Relaxed structures from a DFT study of the gas-phase abstraction MoO2I2 + H → MoO2I + HI

They can include metastable forms and fragments. Learned potentials proposed many of the starting structures.

An intermediate (1 H, 2 I, 1 Mo and 2 O atoms, doublet), relaxed in ωB97X-D3(BJ):
6
pbc="F F F"
Mo 0.625 0.276 0.574
I -0.258 1.806 -1.379
I -1.049 -1.74 -0.207
O 2.228 -0.193 0.374
O 0.184 0.828 2.1
H -1.729 -0.977 -1.462

The reactants' complex (1 H, 2 I, 1 Mo and 2 O atoms, doublet), relaxed in ωB97X-D3(BJ):
6
pbc="F F F"
Mo 0.225 -0.172 0.272
I -1.095 1.198 -1.681
I -1.877 -1.656 0.747
O 1.464 -1.189 -0.188
O 0.594 0.636 1.684
H 0.689 1.183 -0.834
